Relaxed structures: F-43m HoNiSb(110) on I-42d CuGaS2(110)

3 cells of HoNiSb(110) on 2 of CuGaS2(110), with [1-1-2] along [1-10]; the film is strained by −2.3% and −3.7% in the plane and +2.2% along its normal. The learned potential PET-MAD placed the film on the substrate, for up to three pairs of terminations. DFT then relaxed up to 6 Å on each side of the interface, with the rest of the substrate held and the rest of the film rigid, and the same atoms of each slab alone.

The interface (24 Cu, 24 Ga, 30 Ho, 30 Ni, 48 S and 30 Sb atoms), relaxed in r2SCAN+rVV10:
186
Lattice="4.3727 6.0972 0 -8.5019 6.0972 0 0 0 57.6" pbc="T T F"
S -3.189 2.337 6.88
S -5.254 8.434 6.88
S -7.486 5.406 7.204
S -1.048 5.406 7.204
Cu -1.369 3.237 7.733
Ga -5.573 6.471 7.725
Ga 0.864 6.471 7.725
Cu -3.434 9.334 7.733
Cu -6.149 8.968 8.901
Cu 0.289 8.968 8.901
S 0.088 2.283 9.112
S -4.242 5.25 9.079
S 2.195 5.25 9.079
Ga -2.126 6.092 9.077
Ga 4.312 6.092 9.077
S -1.976 8.38 9.112
S -3.174 2.287 10.946
Cu -5.294 6.093 10.941
Cu 1.143 6.093 10.941
S -5.239 8.384 10.946
Ga -1.013 3.061 10.956
S -7.455 5.346 10.963
S -1.018 5.346 10.963
Ga -3.078 9.158 10.956
Cu 0 0 12.832
S 0.029 2.285 12.833
Ga -4.251 3.049 12.832
Ga 2.186 3.049 12.832
S -4.22 5.337 12.83
S 2.218 5.337 12.83
Cu -2.065 6.097 12.832
S -2.035 8.382 12.833
S -3.187 2.288 14.709
Cu -1.032 3.049 14.707
S -1.003 5.334 14.706
Ga -5.283 6.097 14.707
Ga 1.154 6.097 14.707
S -5.252 8.385 14.709
Cu -3.097 9.146 14.707
S -3.067 11.431 14.706
Ga 0 0 16.583
S 0.031 2.288 16.582
Cu -4.251 3.049 16.583
Cu 2.186 3.049 16.583
S -4.221 5.334 16.585
S 2.216 5.334 16.585
Ga -2.065 6.097 16.583
S -2.033 8.385 16.582
Ga -1.032 3.049 18.459
S -7.438 5.337 18.461
S -1.001 5.337 18.461
Cu -5.283 6.097 18.459
Cu 1.154 6.097 18.459
S -5.254 8.382 18.457
S 1.183 8.382 18.457
Ga -3.097 9.146 18.459
Cu 0 0 20.335
S 0.029 2.285 20.337
Ga -4.251 3.049 20.335
Ga 2.186 3.049 20.335
S -4.22 5.337 20.333
S 2.218 5.337 20.333
Cu -2.065 6.097 20.335
S -2.035 8.382 20.337
S -3.187 2.288 22.212
Cu -1.032 3.049 22.211
S -1.003 5.334 22.209
Ga -5.283 6.097 22.211
Ga 1.154 6.097 22.211
S -5.252 8.385 22.212
Cu -3.097 9.146 22.211
S -3.067 11.431 22.209
Ga -0.031 0.069 24.042
Cu 2.107 3.079 24.036
S -4.156 5.304 24.018
S -2.008 8.387 24.035
S -0.033 2.342 24.138
S 2.217 5.358 24.131
Ga -1.988 6.107 24.126
Cu 0.151 9.113 24.133
Cu -5.325 6.235 25.726
Ga -3.193 9.14 25.822
S -7.43 5.372 25.882
Ga -1.147 3.096 26.034
S -0.817 5.369 25.984
S 1.117 8.332 26.036
S -5.359 8.515 26.016
Cu 1.39 6.04 26.264
S -3.881 5.383 27.359
Cu 4.18 6.199 27.519
S -2.231 8.597 27.747
Cu -1.805 6.344 27.822
S -0.166 2.299 27.951
Ga -4.258 3.12 28.02
Ga -5.307 7.165 28.045
S 2.328 5.243 28.237
Ho -4.665 9.644 29.679
Ho -2.054 1.479 29.758
Ho -3.507 5.498 30.027
Sb -0.65 6.53 30.194
Ni 1.441 5.021 30.3
Ni -5.72 7.145 30.274
Ni 0.1 9.029 30.309
Sb 0.899 2.638 30.433
Sb -6.359 4.63 30.36
Ni -0.774 1.996 32.309
Sb 2.851 5.55 32.345
Sb -2.897 3.487 32.38
Ni -2.199 6.057 32.398
Sb -4.29 7.63 32.36
Ni -3.544 10.128 32.394
Ho -0.052 4.589 32.509
Ho -7.148 6.557 32.527
Ho -1.386 8.569 32.471
Sb 0.662 2.523 34.712
Ni 1.412 5.061 34.711
Ho -3.57 5.561 34.658
Sb -0.722 6.587 34.732
Ni -5.715 7.088 34.718
Ho 2.196 7.588 34.653
Ni 0.041 9.113 34.708
Ho -4.942 9.632 34.668
Sb -2.089 10.629 34.718
Ni -0.788 2.001 36.95
Sb -2.907 3.529 36.949
Sb 2.842 5.561 36.949
Ni -2.164 6.066 36.95
Sb -4.284 7.594 36.949
Ni -3.541 10.131 36.95
Ho -0.007 4.545 36.95
Ho -7.132 6.577 36.95
Ho -1.383 8.61 36.95
Sb 0.656 2.513 39.216
Ni 1.398 5.05 39.218
Ho -3.569 5.561 39.218
Sb -0.721 6.577 39.216
Ni -5.727 7.082 39.218
Ho 2.18 7.594 39.218
Ni 0.022 9.115 39.218
Ho -4.946 9.626 39.218
Sb -2.097 10.642 39.216
Ni -0.788 2.001 41.485
Sb -2.907 3.529 41.484
Ho -0.007 4.545 41.486
Sb 2.842 5.561 41.484
Ni -2.164 6.066 41.485
Ho -7.132 6.577 41.486
Sb -4.284 7.594 41.484
Ho -1.383 8.61 41.486
Ni -3.541 10.131 41.485
Sb 0.656 2.513 43.752
Ni 1.398 5.05 43.753
Ho -3.569 5.561 43.753
Sb -0.721 6.577 43.752
Ni -5.727 7.082 43.753
Ho 2.18 7.594 43.753
Ni 0.022 9.115 43.753
Ho -4.946 9.626 43.753
Sb -2.097 10.642 43.752
Ni -0.788 2.001 46.021
Sb -2.907 3.529 46.019
Ho -0.007 4.545 46.021
Sb 2.842 5.561 46.019
Ni -2.164 6.066 46.021
Ho -7.132 6.577 46.021
Sb -4.284 7.594 46.019
Ho -1.383 8.61 46.021
Ni -3.541 10.131 46.021
Sb 0.666 2.517 48.317
Ni 1.376 5.038 48.304
Ho -3.57 5.557 48.296
Sb -0.71 6.582 48.317
Ni -5.75 7.071 48.304
Ho 2.179 7.59 48.296
Ni -0.001 9.103 48.304
Ho -4.947 9.622 48.296
Sb -2.087 10.647 48.317
Ni -0.84 1.979 50.407
Ni -2.216 6.044 50.407
Ni -3.592 10.108 50.407
Ho 0.037 4.559 50.626
Ho -7.089 6.591 50.626
Ho -1.34 8.624 50.626
Sb -2.862 3.55 50.676
Sb 2.887 5.582 50.676
Sb -4.239 7.615 50.676

The strained slab of F-43m HoNiSb(110) alone (30 Ho, 30 Ni and 30 Sb atoms), relaxed in r2SCAN+rVV10:
90
Lattice="4.3727 6.0972 0 -8.5019 6.0972 0 0 0 34.56" pbc="T T F"
Sb 0.683 2.555 6.991
Sb -0.694 6.62 6.991
Sb -2.07 10.685 6.991
Ho -3.546 5.593 7.107
Ho 2.203 7.625 7.107
Ho -4.923 9.658 7.107
Ni 1.392 5.072 7.309
Ni -5.733 7.104 7.309
Ni 0.016 9.137 7.309
Ni -0.811 2.013 9.364
Sb -2.866 3.566 9.352
Ho 0.02 4.574 9.354
Sb 2.883 5.598 9.352
Ni -2.188 6.077 9.364
Ho -7.105 6.606 9.354
Sb -4.243 7.63 9.352
Ho -1.356 8.639 9.354
Ni -3.564 10.142 9.364
Sb 0.672 2.541 11.624
Ni 1.426 5.083 11.63
Ho -3.554 5.59 11.619
Sb -0.705 6.606 11.624
Ni -5.7 7.115 11.63
Ho 2.195 7.622 11.619
Ni 0.049 9.148 11.63
Ho -4.931 9.654 11.619
Sb -2.081 10.671 11.624
Ni -0.765 2.032 13.882
Sb -2.884 3.56 13.881
Ho 0.016 4.576 13.882
Sb 2.865 5.592 13.881
Ni -2.141 6.097 13.882
Ho -7.109 6.609 13.882
Sb -4.261 7.625 13.881
Ho -1.36 8.641 13.882
Ni -3.518 10.162 13.882
Sb 0.679 2.544 16.148
Ni 1.421 5.081 16.15
Sb -0.698 6.609 16.148
Ni -5.704 7.113 16.15
Ni 0.045 9.146 16.15
Sb -2.074 10.673 16.148
Ho -3.546 5.592 16.15
Ho 2.203 7.625 16.15
Ho -4.923 9.657 16.15
Ni -0.765 2.032 18.417
Sb -2.884 3.56 18.416
Ho 0.016 4.576 18.418
Sb 2.865 5.592 18.416
Ni -2.141 6.097 18.417
Ho -7.109 6.609 18.418
Sb -4.261 7.625 18.416
Ho -1.36 8.641 18.418
Ni -3.518 10.162 18.417
Sb 0.679 2.544 20.684
Ni 1.421 5.081 20.685
Ho -3.546 5.592 20.685
Sb -0.698 6.609 20.684
Ni -5.704 7.113 20.685
Ho 2.203 7.625 20.685
Ni 0.045 9.146 20.685
Ho -4.923 9.657 20.685
Sb -2.074 10.673 20.684
Ni -0.765 2.032 22.953
Sb -2.884 3.56 22.951
Ho 0.016 4.576 22.953
Sb 2.865 5.592 22.951
Ni -2.141 6.097 22.953
Ho -7.109 6.609 22.953
Sb -4.261 7.625 22.951
Ho -1.36 8.641 22.953
Ni -3.518 10.162 22.953
Sb 0.689 2.548 25.25
Ni 1.399 5.07 25.236
Ho -3.547 5.588 25.228
Sb -0.687 6.613 25.25
Ni -5.727 7.102 25.236
Ho 2.202 7.621 25.228
Ni 0.022 9.134 25.236
Ho -4.924 9.653 25.228
Sb -2.064 10.678 25.25
Ni -0.817 2.01 27.339
Ni -2.193 6.075 27.339
Ni -3.57 10.14 27.339
Sb -2.839 3.581 27.608
Ho 0.06 4.59 27.558
Sb 2.91 5.614 27.608
Ho -7.066 6.623 27.558
Sb -4.216 7.646 27.608
Ho -1.317 8.655 27.558
